Relaxed point defects in S4GeAg2Ba (I-42m)

Each is one defect in a periodic cell, named by the atoms that it adds and removes. Nearby atoms may have rearranged, and its site needn't be the most stable one. Unless it was free, the lattice is the bulk crystal's, which may come from another functional.

One S vacancy (Ag12Ba6Ge6S23, charge +2), relaxed in r2SCAN:
47
Lattice="-6.8303 0 8.1292 -6.8303 0 -8.1292 -3.4152 -10.2455 -4.0646" pbc="T T T"
S -8.191 -5.625 -9.469
Ge -6.881 -6.893 -8.183
S -8.127 -8.141 -6.845
S -8.09 -1.282 -6.758
Ag -13.565 -10.161 -6.336
Ag -10.222 -6.819 -6.05
Ag -6.788 -3.519 -6.018
S -11.518 -8.924 -5.274
S -4.654 -8.903 -5.332
S -8.949 -4.684 -5.319
S -4.745 -2.101 -5.32
Ba -13.645 -6.801 -4.123
Ba -6.829 -6.8 -4.071
Ge -3.438 -3.418 -4.053
Ge -10.212 -10.222 -4.025
Ge -10.233 -3.401 -4.038
Ba -6.834 -0.007 -3.932
S -8.924 -8.91 -2.775
S -11.541 -4.722 -2.799
S -4.77 -4.641 -2.787
S -8.991 -2.102 -2.728
Ag -13.651 -3.454 -2.285
Ag -3.397 -0.002 -2.29
Ag -10.253 -6.834 -2.085
Ag -6.865 -10.243 -1.863
Ag -6.844 -3.35 -1.881
Ag -3.572 -6.632 -1.547
S -12.505 -8.195 -1.401
S -5.493 -8.136 -1.281
S -8.101 -5.523 -1.28
S -12.328 -1.247 -1.266
S -5.51 -1.246 -1.248
Ge -0.344 -0.344 -0.314
Ba -10.174 -10.204 -0.075
Ge -6.799 -6.803 -0.029
Ba -10.221 -3.403 0.023
Ba -3.423 -3.366 0.017
S -8.104 -8.105 1.221
S -12.365 -5.599 1.161
S -5.498 -5.531 1.243
S -8.063 -1.327 1.268
Ag -10.188 -6.729 1.774
Ag -6.808 -3.451 1.972
Ag -10.054 -0.189 2.578
S -8.976 -4.689 2.804
S -4.693 -2.13 2.817
S -8.911 -2.115 5.297

One S vacancy (Ag12Ba6Ge6S23, charge +1, atomic moments summing to 0.6 μB), relaxed in r2SCAN:
47
Lattice="-6.8303 0 8.1292 -6.8303 0 -8.1292 -3.4152 -10.2455 -4.0646" pbc="T T T"
S -8.211 -5.633 -9.502
Ge -6.893 -6.871 -8.189
S -8.132 -8.153 -6.868
S -8.085 -1.262 -6.834
Ag -6.758 -10.225 -6.319
Ag -6.871 -3.444 -6.343
Ag -10.251 -6.862 -6.04
S -8.974 -4.721 -5.357
S -4.729 -2.09 -5.353
S -11.547 -8.971 -5.273
S -4.674 -8.921 -5.324
Ba -13.656 -6.815 -4.131
Ba -6.82 -6.794 -4.101
Ge -10.241 -3.432 -4.073
Ge -3.438 -3.399 -4.072
Ge -17.008 -10.173 -4.004
Ba -6.879 -0.044 -3.987
S -8.925 -8.934 -2.773
S -11.558 -4.727 -2.807
S -4.77 -4.628 -2.805
S -8.965 -2.148 -2.787
Ag -10.234 -6.829 -2.174
Ag -13.637 -3.397 -2.111
Ag -10.24 -0.012 -2.065
Ag -6.847 -3.361 -1.938
Ag -3.58 -6.661 -1.604
S -12.49 -8.181 -1.381
S -5.507 -8.137 -1.303
S -8.105 -5.54 -1.287
S -5.51 -1.248 -1.272
S -12.354 -1.276 -1.23
Ba -10.163 -10.22 0.009
Ge -6.807 -6.818 -0.028
Ba -10.214 -3.404 -0.007
Ba -3.415 -3.337 0.003
Ge -6.796 -0.002 0.037
S -12.406 -5.538 1.136
S -8.083 -8.116 1.241
S -5.498 -5.539 1.231
S -8.056 -1.338 1.283
Ag -6.82 -3.475 1.981
Ag -3.412 -0.056 2.021
Ag -10.263 -6.818 2.08
Ag -10.069 -0.158 2.57
S -9.005 -4.714 2.785
S -4.719 -2.14 2.82
S -8.919 -2.119 5.299

One Ag vacancy (Ag11Ba6Ge6S24, charge -1), relaxed in r2SCAN:
47
Lattice="-6.8303 0 8.1292 -6.8303 0 -8.1292 -3.4152 -10.2455 -4.0646" pbc="T T T"
S -8.136 -5.526 -9.419
Ba -10.214 -10.17 -8.178
S -8.1 -8.097 -6.872
S -8.126 -1.303 -6.896
Ag -6.802 -10.221 -6.086
Ag -6.808 -3.397 -6.113
Ag -10.23 -6.833 -6.027
S -8.946 -4.703 -5.362
S -4.702 -2.112 -5.362
S -4.679 -8.959 -5.306
S -11.562 -8.939 -5.334
Ge -10.239 -10.22 -4.082
Ge -10.233 -3.429 -4.078
Ba -13.725 -6.813 -4.033
Ba -6.77 -6.836 -4.025
Ge -3.474 -3.399 -4.033
S -15.751 -8.978 -2.78
S -8.973 -8.943 -2.794
S -11.522 -4.718 -2.831
S -4.729 -4.699 -2.763
S -8.934 -2.121 -2.825
Ag -6.808 -3.38 -2.302
Ag -10.229 -6.822 -2.015
Ag -10.252 -0.002 -2.024
Ag -6.832 -10.243 -1.776
Ag -13.675 -3.446 -1.741
S -12.374 -8.097 -1.271
S -5.548 -8.143 -1.297
S -12.394 -1.325 -1.312
S -5.539 -1.241 -1.295
S -8.118 -5.539 -1.248
Ba -10.278 -10.241 -0.006
Ge -6.825 -6.872 -0.021
Ge -13.667 -6.786 -0.022
Ba -3.44 -3.455 -0.048
Ba -10.235 -3.432 -0.008
Ge -13.619 -0.006 0.022
S -8.108 -1.302 1.234
S -8.149 -8.121 1.273
S -5.552 -5.576 1.271
S -12.356 -5.547 1.288
Ag -10.215 -0.001 1.787
Ag -10.241 -6.817 2.002
Ag -6.838 -3.468 2.066
S -8.985 -4.682 2.827
S -4.708 -2.128 2.789
S -8.98 -2.104 5.326

One Ba vacancy (Ag12Ba5Ge6S24, charge -2), relaxed in r2SCAN:
47
Lattice="-6.8303 0 8.1292 -6.8303 0 -8.1292 -3.4152 -10.2455 -4.0646" pbc="T T T"
S -8.126 -5.545 -9.383
Ge -6.837 -6.825 -8.079
S -8.146 -1.342 -7.051
S -8.125 -8.12 -6.858
Ag -13.511 -10.204 -6.191
Ag -10.261 -6.921 -6.107
Ag -6.891 -3.323 -6.04
S -4.737 -8.963 -5.4
S -4.725 -2.127 -5.352
S -8.991 -4.723 -5.334
S -11.548 -8.921 -5.177
Ba -13.671 -6.839 -4.071
Ba -6.836 -6.83 -4.084
Ge -10.23 -3.414 -4.024
S -15.761 -8.943 -2.934
S -11.556 -4.733 -2.81
S -4.682 -4.734 -2.832
S -8.937 -2.136 -2.786
S -8.91 -8.977 -2.724
Ag -6.761 -3.326 -2.117
Ag -3.525 -0.056 -2.106
Ag -3.373 -6.944 -1.97
Ag -10.207 -6.849 -2.01
Ag -13.666 -3.395 -1.998
Ag -13.759 -10.207 -1.928
S -12.344 -1.258 -1.367
S -5.55 -8.098 -1.328
S -8.117 -5.475 -1.269
S -12.381 -8.103 -1.247
S -5.519 -1.321 -1.137
Ge -6.821 -6.826 -0.06
Ba -10.252 -3.365 -0.009
Ba -3.427 -3.442 -0.019
Ge -6.814 0 0.064
S -8.114 -8.122 1.204
S -5.537 -5.557 1.25
S -12.376 -5.482 1.266
S -8.145 -1.278 1.322
Ag -10.26 -6.847 2.034
Ag -6.808 -3.415 2.012
Ag -3.263 -0.058 2.134
S -8.953 -4.725 2.77
S -4.696 -2.132 2.824
Ge -10.241 -10.244 3.994
Ge -10.265 -3.412 4.011
Ba -6.834 0 4.051
S -8.958 -2.138 5.287

One Ge vacancy (Ag12Ba6Ge5S24, charge -4), relaxed in r2SCAN:
47
Lattice="-6.8303 0 8.1292 -6.8303 0 -8.1292 -3.4152 -10.2455 -4.0646" pbc="T T T"
S -8.076 -5.449 -9.425
Ba -10.239 -10.224 -8.606
Ge -6.834 -6.779 -8.122
S -8.221 -8.099 -6.99
S -8.225 -1.34 -6.996
Ag -6.9 -3.328 -6.576
Ag -10.287 -6.87 -6.146
Ag -6.805 -10.215 -5.671
Ag -13.695 -10.222 -5.557
S -9.037 -4.777 -5.36
S -4.658 -2.148 -5.417
S -11.521 -9.007 -5.332
S -4.843 -8.803 -5.305
Ba -6.866 -6.845 -4.166
Ba -13.611 -6.827 -3.97
Ge -10.242 -3.459 -4.048
S -8.854 -2.147 -2.907
S -8.952 -9.025 -2.752
S -15.61 -8.813 -2.845
S -11.441 -4.802 -2.76
S -4.71 -4.712 -2.835
Ag -13.652 -10.226 -2.467
Ag -3.462 -6.924 -2.535
Ag -6.822 -3.447 -2.318
Ag -10.184 -6.893 -1.892
Ag -13.657 -3.316 -1.512
S -5.597 -8.079 -1.364
S -12.232 -1.379 -1.267
S -5.545 -1.286 -1.312
S -8.124 -5.542 -1.236
S -12.286 -8.089 -1.148
Ba -10.275 -3.395 -0.084
Ge -6.811 -6.835 -0.004
Ge -6.818 -0.047 0.012
Ba -3.391 -3.383 0.061
Ba -10.225 -10.228 0.422
S -5.517 -5.53 1.234
S -8.032 -8.082 1.345
S -12.44 -5.444 1.309
S -8.107 -1.314 1.295
Ag -3.378 -0.023 1.536
Ag -6.823 -3.488 2.298
Ag -10.154 -6.93 2.561
S -8.968 -4.712 2.801
S -4.797 -2.169 2.908
Ge -10.248 -3.371 4.059
S -9.017 -2.126 5.387

One Ge vacancy (Ag12Ba6Ge5S24, charge -3, atomic moments summing to 0.8 μB), loosely relaxed in r2SCAN:
47
Lattice="-6.8303 0 8.1292 -6.8303 0 -8.1292 -3.4152 -10.2455 -4.0646" pbc="T T T"
S -8.111 -5.375 -9.342
Ba -10.203 -10.102 -8.374
Ge -6.882 -6.725 -8.074
S -8.231 -1.247 -6.992
S -8.185 -8.015 -6.835
Ag -6.955 -3.272 -6.372
Ag -10.261 -6.754 -6.291
Ag -6.738 -10.234 -5.486
S -4.81 -8.739 -5.459
S -8.925 -4.649 -5.366
S -4.737 -2.142 -5.387
S -11.592 -8.913 -5.302
Ag -13.888 -9.946 -5.245
Ag -16.772 -9.919 -4.099
Ge -10.265 -10.168 -4.037
Ba -6.798 -6.808 -4.018
Ge -10.183 -3.385 -4.025
Ge -3.484 -3.366 -4.018
Ba -13.659 -6.665 -3.907
S -11.362 -4.76 -2.78
S -8.845 -2.058 -2.843
S -9.01 -8.908 -2.71
S -4.748 -4.672 -2.745
Ag -6.774 -3.31 -2.596
S -15.401 -8.686 -2.47
Ag -6.862 -10.22 -2.411
S -12.177 -1.452 -1.532
Ag -10.177 -6.758 -1.436
S -5.617 -8.132 -1.267
Ag -13.772 -3.241 -1.267
S -5.541 -1.133 -1.292
S -8.068 -5.505 -1.196
S -12.279 -7.965 -1.115
Ba -10.208 -3.334 -0.065
Ge -6.808 -6.851 0.043
Ba -3.519 -3.383 0.03
S -5.54 -5.531 1.309
S -8.078 -1.272 1.312
S -8.166 -8.007 1.398
S -12.431 -5.417 1.371
Ag -10.337 -6.757 1.608
Ag -10.178 -0.037 1.685
Ag -6.839 -3.444 2.442
S -8.991 -4.638 2.836
S -4.743 -2.157 2.85
Ba -6.829 -0.019 4.253
S -9.041 -2.079 5.391

One interstitial Ag atom (Ag13Ba6Ge6S24, charge +1), relaxed in r2SCAN:
49
Lattice="-6.8303 0 8.1292 -6.8303 0 -8.1292 -3.4152 -10.2455 -4.0646" pbc="T T T"
Ge -10.246 -10.241 -12.186
S -8.134 -5.567 -9.418
Ag -13.606 -10.205 -8.115
S -8.111 -8.104 -6.846
S -8.125 -1.272 -6.846
Ag -10.261 -6.855 -6.542
Ag -6.837 -3.453 -5.62
S -11.538 -9.007 -5.357
S -8.974 -4.705 -5.352
S -4.72 -8.967 -5.336
S -4.699 -2.2 -5.346
Ba -13.633 -6.833 -4.064
Ba -6.836 -6.828 -4.082
Ge -10.252 -3.436 -4.064
Ba -6.655 -0.018 -4.083
S -15.766 -8.953 -2.802
S -8.958 -8.98 -2.795
S -4.711 -4.756 -2.782
S -11.529 -4.706 -2.78
S -8.971 -2.073 -2.836
Ag -13.662 -3.449 -2.488
Ag -6.825 -3.388 -2.456
Ag -3.409 -0.032 -1.674
Ag -10.231 -6.851 -1.553
Ag -3.424 -6.876 -1.612
S -12.375 -8.106 -1.288
S -8.121 -5.52 -1.308
S -12.388 -1.279 -1.281
S -5.529 -1.319 -1.268
S -5.565 -8.158 -1.231
Ag -10.245 -0.047 -1.243
Ge -13.66 -6.819 -0.004
Ge -6.83 -6.774 -0.008
Ba -10.26 -3.45 0.01
Ba -3.381 -3.451 -0.015
Ge -6.829 -0.028 0.001
S -8.113 -8.146 1.206
S -12.375 -5.545 1.275
S -5.538 -5.522 1.286
S -8.14 -1.319 1.257
Ag -3.44 -0.042 1.255
Ag -10.256 -6.86 1.615
Ag -10.244 -0.009 1.679
Ag -6.837 -3.411 2.474
S -8.949 -4.762 2.774
S -4.708 -2.087 2.832
Ge -10.241 -3.494 4.062
Ba -6.97 -0.017 4.058
S -8.962 -2.189 5.333

One interstitial Ba atom (Ag12Ba7Ge6S24, charge +2), loosely relaxed in r2SCAN:
49
Lattice="-6.8303 0 8.1292 -6.8303 0 -8.1292 -3.4152 -10.2455 -4.0646" pbc="T T T"
S -8.129 -5.543 -9.405
Ge -6.864 -6.798 -8.105
S -8.124 -8.111 -6.819
S -8.153 -1.226 -6.782
Ag -10.303 -6.887 -6.566
Ag -6.877 -3.432 -5.613
S -11.628 -9.118 -5.38
S -8.966 -4.814 -5.396
S -4.769 -8.977 -5.31
S -4.685 -2.216 -5.341
Ag -13.787 -10.15 -4.706
Ge -3.436 -10.24 -4.059
Ba -13.635 -6.75 -4.05
Ba -6.54 -0.032 -4.064
Ba -6.845 -6.813 -4.05
Ge -10.224 -3.615 -4.049
Ba -10.243 -0.049 -3.901
S -15.709 -8.994 -2.84
S -4.659 -4.798 -2.785
S -8.839 -2.382 -2.77
S -8.976 -9.064 -2.746
S -11.533 -4.783 -2.712
Ag -6.682 -3.474 -2.501
Ag -13.622 -3.408 -2.476
Ag -3.427 -0.047 -1.885
Ag -3.332 -6.913 -1.555
Ag -10.261 -6.898 -1.535
S -12.441 -8.115 -1.273
S -5.505 -8.013 -1.259
S -8.157 -5.574 -1.317
S -5.517 -1.334 -1.257
S -12.371 -1.236 -1.329
Ge -6.85 -6.718 0.021
Ba -10.242 -3.489 0
Ba -3.393 -3.487 -0.001
Ge -6.857 -0.085 0.003
Ag -3.446 -0.025 0.94
S -12.417 -5.508 1.283
S -5.542 -5.504 1.306
S -8.16 -1.359 1.27
S -8.204 -7.942 1.35
Ag -10.38 -6.835 1.6
Ag -10.22 -0.068 2.141
Ag -6.927 -3.424 2.481
S -8.974 -4.764 2.787
S -4.745 -2.331 2.812
Ge -10.226 -3.504 4.082
Ba -7.134 -0.011 4.064
S -8.966 -2.191 5.367

One interstitial Ge atom (Ag12Ba6Ge7S24, charge +2), relaxed in r2SCAN:
49
Lattice="-6.8303 0 8.1292 -6.8303 0 -8.1292 -3.4152 -10.2455 -4.0646" pbc="T T T"
S -8.101 -5.546 -9.42
Ba -9.976 -10.243 -8.151
S -8.071 -8.087 -6.833
S -8.088 -1.242 -6.826
Ag -10.219 -6.836 -6.595
Ag -6.8 -3.442 -5.63
S -11.518 -9.023 -5.384
S -8.945 -4.691 -5.377
Ag -13.682 -10.2 -5.328
S -4.717 -8.942 -5.321
S -4.655 -2.199 -5.347
Ba -13.586 -6.79 -4.059
Ba -6.809 -6.808 -4.091
Ge -10.225 -3.484 -4.065
Ge -10.225 -0.103 -4.035
S -8.92 -2.068 -2.899
Ag -6.786 -10.215 -2.758
S -8.935 -8.998 -2.792
S -15.725 -8.92 -2.824
S -4.673 -4.763 -2.783
S -11.491 -4.695 -2.743
Ag -13.642 -3.447 -2.468
Ag -13.632 -10.238 -2.394
Ag -6.781 -3.411 -2.382
Ag -3.385 -0.04 -1.66
Ag -3.404 -6.824 -1.64
Ag -10.21 -6.825 -1.54
S -12.36 -8.076 -1.306
S -8.072 -5.528 -1.33
S -5.507 -1.337 -1.274
S -12.367 -1.244 -1.3
S -5.49 -8.154 -1.151
Ba -10.462 -10.23 0.002
Ge -13.636 -6.797 -0.003
Ge -6.8 -6.752 0.011
Ba -10.231 -3.43 0.012
Ba -3.332 -3.424 -0.029
Ge -6.806 -0.044 -0.012
S -8.14 -8.083 1.222
S -12.358 -5.506 1.265
S -5.493 -5.491 1.284
S -8.117 -1.317 1.255
Ag -10.259 -6.802 1.607
Ag -6.834 -3.423 2.394
S -8.92 -4.766 2.783
S -4.725 -2.091 2.898
Ge -10.225 -10.204 4.071
Ge -10.205 -3.494 4.068
S -8.937 -2.178 5.337

One interstitial Ge atom (Ag12Ba6Ge7S24, charge +1, atomic moments summing to 0.5 μB), relaxed in r2SCAN:
49
Lattice="-6.8303 0 8.1292 -6.8303 0 -8.1292 -3.4152 -10.2455 -4.0646" pbc="T T T"
S -8.065 -5.535 -9.423
Ba -10.138 -10.213 -8.175
S -8.097 -8.109 -6.854
S -8.095 -1.275 -6.866
Ag -10.256 -6.859 -6.623
Ag -6.807 -3.42 -5.602
Ag -13.766 -10.121 -5.45
S -11.552 -9.03 -5.377
S -8.897 -4.781 -5.38
S -4.702 -8.957 -5.335
S -4.692 -2.127 -5.344
Ge -17.054 -10.231 -4.066
Ba -13.631 -6.804 -4.07
Ba -6.76 -6.802 -4.067
Ge -10.217 -3.642 -4.057
Ge -10.201 -0.459 -4.09
S -8.909 -8.995 -2.803
S -15.746 -8.937 -2.817
S -4.656 -4.694 -2.791
S -8.977 -2.244 -2.802
Ag -6.717 -10.109 -2.733
S -11.54 -4.769 -2.729
Ag -13.645 -3.409 -2.492
Ag -6.76 -3.403 -2.468
Ag -13.625 -10.222 -2.438
Ag -3.349 -6.776 -1.591
Ag -3.411 -0.005 -1.65
Ag -10.19 -6.86 -1.515
S -12.342 -8.115 -1.27
S -8.101 -5.485 -1.316
S -5.53 -1.316 -1.294
S -5.472 -7.979 -1.242
S -12.367 -1.307 -1.247
Ba -3.331 -3.419 -0.05
Ba -10.254 -10.208 0.041
Ge -13.634 -6.826 0.002
Ge -6.8 -6.702 0.013
Ge -6.812 -0.036 -0.01
Ba -10.236 -3.422 0.052
S -8.138 -7.945 1.295
S -12.376 -5.515 1.278
S -5.49 -5.447 1.302
S -8.089 -1.298 1.297
Ag -10.277 -6.765 1.587
Ag -6.861 -3.417 2.482
S -8.954 -4.708 2.81
S -4.645 -2.254 2.817
Ge -10.22 -3.4 4.066
S -8.925 -2.102 5.322

S in place of one Ag atom (Ag11Ba6Ge6S25, charge +1), relaxed in r2SCAN:
48
Lattice="-6.8303 0 8.1292 -6.8303 0 -8.1292 -3.4152 -10.2455 -4.0646" pbc="T T T"
S -8.109 -5.467 -9.43
Ba -10.255 -10.223 -8.163
Ge -6.865 -6.984 -8.13
S -8.164 -8.171 -6.833
S -8.064 -1.294 -6.843
Ag -13.693 -10.145 -6.535
Ag -6.733 -10.214 -6.165
Ag -6.886 -3.448 -6.227
Ag -10.264 -6.835 -5.687
S -11.558 -8.968 -5.377
S -8.998 -4.709 -5.277
S -4.671 -8.924 -5.228
S -4.799 -2.303 -5.167
Ge -10.262 -10.226 -4.088
Ba -13.744 -6.885 -4.144
Ba -6.837 -6.852 -4.047
Ge -10.276 -3.398 -4.013
S -8.991 -8.958 -2.796
S -11.594 -4.742 -2.817
S -9.016 -2.088 -2.751
S -15.599 -9.121 -2.722
S -4.397 -4.841 -2.483
Ag -10.283 -6.855 -2.38
S -3.023 -6.375 -2.186
Ag -13.546 -3.23 -2.233
Ag -6.95 -3.272 -1.461
S -5.629 -8.165 -1.361
S -8.074 -5.451 -1.358
S -12.441 -8.167 -1.343
S -5.522 -1.273 -1.289
S -12.33 -1.219 -1.317
Ge -6.825 -6.806 -0.086
Ba -10.297 -10.188 -0.007
Ba -10.359 -3.422 -0.014
Ge -13.573 -0.002 0.049
Ba -3.397 -3.285 0.161
S -8.199 -8.033 1.168
S -12.482 -5.559 1.179
S -5.516 -5.572 1.227
S -8.108 -1.36 1.209
Ag -6.812 -3.478 1.626
Ag -10.209 -0.256 2.007
Ag -10.338 -6.803 2.122
Ag -3.428 -0.046 2.558
S -8.98 -4.727 2.733
S -4.756 -2.113 2.851
Ge -10.155 -3.464 4.087
S -8.929 -2.145 5.381

S in place of one Ba atom (Ag12Ba5Ge6S25, charge +2), relaxed in r2SCAN:
48
Lattice="-6.8303 0 8.1292 -6.8303 0 -8.1292 -3.4152 -10.2455 -4.0646" pbc="T T T"
S -9.425 -9.434 -10.439
S -8.128 -5.537 -9.417
S -7.665 -1.723 -7.138
S -8.193 -8.149 -6.911
Ag -13.277 -10.033 -6.672
Ag -10.307 -6.861 -6.482
Ag -6.623 -3.774 -5.94
S -7.485 -0.421 -5.522
S -4.744 -8.973 -5.349
S -11.529 -8.801 -5.276
S -8.943 -4.689 -5.347
S -4.731 -2.224 -5.067
Ge -10.254 -10.159 -4.089
Ba -13.66 -6.759 -4.072
Ba -6.865 -6.831 -4.102
Ge -10.149 -3.346 -4.04
Ge -3.367 -3.546 -3.948
S -11.556 -4.648 -2.855
S -8.957 -8.903 -2.759
S -8.892 -2.101 -2.711
Ag -3.773 -0.192 -2.688
S -4.698 -4.763 -2.625
Ag -10.287 -6.789 -2.409
Ag -13.517 -3.2 -2.175
Ag -6.813 -3.339 -1.671
S -12.104 -1.054 -1.473
Ag -6.836 -10.054 -1.387
S -12.558 -8.233 -1.417
Ag -3.419 -6.77 -1.388
S -5.607 -7.895 -1.275
S -8.209 -5.376 -1.289
S -5.541 -1.275 -1.204
Ba -10.291 -10.162 -0.074
Ge -13.692 -6.9 -0.044
Ge -6.916 -6.628 -0.01
Ba -3.434 -3.357 0.052
Ba -10.339 -3.338 0.06
S -8.073 -8.062 1.217
S -12.251 -5.71 1.153
S -8.153 -1.225 1.243
S -5.59 -5.422 1.335
Ag -6.826 -3.273 1.48
Ag -10.203 -6.888 2.302
Ag -10.35 -0.137 2.575
S -8.95 -4.749 2.805
S -4.554 -1.98 2.809
S -8.934 -2.155 5.418
Ge -6.757 -0.036 7.845

S in place of one Ba atom (Ag12Ba5Ge6S25, charge -2), loosely relaxed in r2SCAN:
48
Lattice="-6.8303 0 8.1292 -6.8303 0 -8.1292 -3.4152 -10.2455 -4.0646" pbc="T T T"
S -8.081 -5.499 -9.391
Ge -6.799 -6.783 -8.092
S -8.071 -1.389 -7.256
S -8.087 -8.11 -6.889
Ag -10.327 -7.048 -6.33
Ag -13.602 -9.737 -6.117
Ag -6.906 -3.27 -6.057
S -8.985 -4.815 -5.467
S -4.658 -8.955 -5.438
S -4.722 -2.096 -5.295
S -11.507 -8.742 -4.877
Ba -6.808 -6.844 -4.114
Ge -10.255 -3.591 -4.142
Ge -10.167 -10.243 -3.967
Ba -13.709 -6.756 -4.043
S -8.601 -0.569 -3.652
S -15.701 -8.953 -2.904
S -11.49 -4.797 -2.761
S -4.569 -4.784 -2.844
S -8.802 -2.421 -2.82
S -8.736 -9.075 -2.699
Ag -3.569 -0.089 -2.496
Ag -10.125 -6.994 -2.082
Ag -6.557 -3.424 -2.072
Ag -13.561 -3.324 -1.998
Ag -3.268 -7.018 -1.783
Ag -13.749 -10.167 -1.632
S -5.551 -7.98 -1.382
S -12.166 -1.196 -1.41
S -8.131 -5.416 -1.343
S -12.344 -8.074 -1.236
S -5.543 -1.279 -1.227
Ge -6.833 -6.727 -0.104
Ba -3.427 -3.403 -0.066
Ba -10.137 -10.226 -0.016
Ba -10.225 -3.319 0.049
S -8.22 -7.892 1.194
S -5.519 -5.514 1.213
S -12.384 -5.406 1.262
S -8.091 -1.265 1.35
Ag -6.829 -3.412 2.011
Ag -10.376 -6.764 2.077
Ag -3.069 -0.173 2.231
S -8.941 -4.687 2.758
S -4.683 -2.229 2.798
Ge -10.133 -10.214 3.939
Ge -10.221 -3.388 4.025
S -8.903 -2.112 5.296

S in place of one Ba atom (Ag12Ba5Ge6S25, charge -4), relaxed in r2SCAN:
48
Lattice="-6.8303 0 8.1292 -6.8303 0 -8.1292 -3.4152 -10.2455 -4.0646" pbc="T T T"
Ag -9.991 -7.574 -9.599
S -8.246 -5.681 -9.368
S -10.495 -9.972 -8.374
Ge -6.825 -6.708 -7.997
S -8.122 -1.455 -7.385
Ag -12.769 -10.088 -6.898
Ag -10.434 -7.58 -6.737
S -7.945 -8.042 -6.63
Ag -6.875 -3.184 -5.921
S -4.675 -8.88 -5.417
S -9.058 -4.66 -5.407
S -11.608 -8.927 -4.886
S -5.623 -1.218 -4.643
Ba -13.639 -6.811 -4.062
Ba -6.942 -6.604 -4.048
Ge -10.274 -3.466 -4.022
S -15.57 -9.028 -3.199
S -4.689 -4.689 -2.91
S -11.602 -4.767 -2.781
Ag -6.604 -3.058 -2.825
Ag -3.981 -0.27 -2.685
S -8.884 -9.005 -2.583
S -8.995 -2.355 -2.597
Ag -13.69 -3.346 -2.44
Ag -10.17 -6.913 -1.697
S -5.683 -7.885 -1.598
S -12.269 -1.318 -1.511
S -12.385 -8.016 -1.143
S -8.228 -5.433 -1.112
S -5.649 -1.373 -0.938
Ge -6.844 -6.811 -0.055
Ba -3.504 -3.487 -0.139
Ba -10.242 -10.186 0.071
Ba -10.263 -3.352 0.113
Ge -6.847 -0.002 0.28
S -7.836 -8.329 1.218
S -5.4 -5.71 1.239
S -12.426 -5.284 1.339
S -8.234 -1.267 1.557
Ag -10.403 -0.088 2.216
Ag -10.117 -6.885 2.377
Ag -6.773 -3.394 2.536
Ag -2.637 -0.195 2.459
S -8.85 -4.807 2.738
S -4.639 -2.072 2.839
Ge -10.438 -3.292 3.735
S -9.025 -2.163 5.219
Ge -6.742 -0.046 7.872

S in place of one Ba atom (Ag12Ba5Ge6S25, charge +1, atomic moments summing to 0.8 μB), loosely relaxed in r2SCAN:
48
Lattice="-6.8303 0 8.1292 -6.8303 0 -8.1292 -3.4152 -10.2455 -4.0646" pbc="T T T"
S -9.411 -9.424 -10.481
S -8.111 -5.535 -9.416
S -7.683 -1.715 -7.13
S -8.148 -8.12 -6.889
Ag -13.242 -10.027 -6.653
Ag -10.293 -6.863 -6.43
Ag -6.639 -3.773 -5.921
S -7.468 -0.405 -5.527
S -4.758 -8.983 -5.356
S -8.952 -4.693 -5.352
S -11.529 -8.795 -5.241
S -4.715 -2.227 -5.128
Ge -10.255 -10.156 -4.065
Ba -13.668 -6.77 -4.07
Ba -6.864 -6.829 -4.08
Ge -10.167 -3.348 -4.054
Ge -3.371 -3.535 -3.972
S -11.564 -4.65 -2.862
S -8.964 -8.894 -2.741
S -4.69 -4.767 -2.67
S -8.898 -2.107 -2.747
Ag -3.832 -0.209 -2.702
Ag -10.292 -6.782 -2.353
Ag -13.544 -3.225 -2.18
Ag -6.792 -3.34 -1.714
S -12.123 -1.068 -1.487
Ag -6.842 -10.074 -1.393
S -12.533 -8.205 -1.412
Ag -3.403 -6.792 -1.391
S -5.622 -7.897 -1.269
S -8.213 -5.377 -1.276
S -5.537 -1.279 -1.153
Ba -10.294 -10.17 -0.074
Ge -13.668 -6.879 -0.036
Ge -6.927 -6.64 0
Ba -3.444 -3.384 0.026
Ba -10.313 -3.324 0.042
S -8.09 -8.075 1.225
S -12.23 -5.683 1.158
S -5.597 -5.434 1.34
S -8.158 -1.217 1.263
Ag -6.807 -3.264 1.518
Ag -10.206 -6.892 2.305
Ag -10.342 -0.112 2.561
S -8.945 -4.748 2.802
S -4.571 -2.001 2.779
S -8.939 -2.145 5.395
Ge -6.769 -0.045 7.835

S in place of one Ba atom (Ag12Ba5Ge6S25, charge -1, atomic moments summing to 0.8 μB), relaxed in r2SCAN:
48
Lattice="-6.8303 0 8.1292 -6.8303 0 -8.1292 -3.4152 -10.2455 -4.0646" pbc="T T T"
S -8.077 -5.491 -9.399
Ge -6.815 -6.802 -8.104
S -8.056 -1.359 -7.177
S -8.118 -8.096 -6.877
Ag -6.697 -3.31 -6.556
Ag -13.65 -9.887 -6.131
Ag -10.24 -6.961 -5.782
S -9.011 -4.811 -5.496
S -4.67 -8.94 -5.423
S -4.719 -2.052 -5.277
S -11.575 -8.851 -4.965
Ge -10.278 -3.539 -4.21
Ba -6.804 -6.844 -4.1
Ba -13.714 -6.723 -4.052
S -8.439 -0.605 -3.502
S -8.61 -2.53 -2.97
S -15.724 -8.916 -2.9
S -11.486 -4.721 -2.791
S -4.62 -4.72 -2.846
S -8.832 -9.016 -2.713
Ag -3.769 -0.149 -2.703
Ag -10.239 -6.933 -2.563
Ag -3.353 -6.863 -2.355
Ag -13.614 -3.335 -1.611
Ag -13.833 -10.108 -1.528
Ag -6.571 -3.516 -1.54
S -5.528 -8.004 -1.38
S -12.203 -1.214 -1.392
S -12.368 -8.081 -1.269
S -8.149 -5.482 -1.322
S -5.542 -1.309 -1.19
Ge -6.838 -6.797 -0.092
Ba -3.372 -3.404 -0.059
Ba -10.22 -10.198 -0.01
Ba -10.208 -3.357 0.031
Ge -6.775 -0.027 0.112
S -8.2 -7.956 1.224
S -5.532 -5.547 1.228
S -12.354 -5.485 1.286
S -8.092 -1.306 1.361
Ag -6.738 -3.399 1.526
Ag -10.274 -6.776 2.485
Ag -2.956 -0.132 2.475
S -8.943 -4.654 2.738
S -4.625 -2.083 2.776
Ge -10.15 -10.185 3.954
Ge -10.21 -3.358 4.023
S -8.93 -2.087 5.327
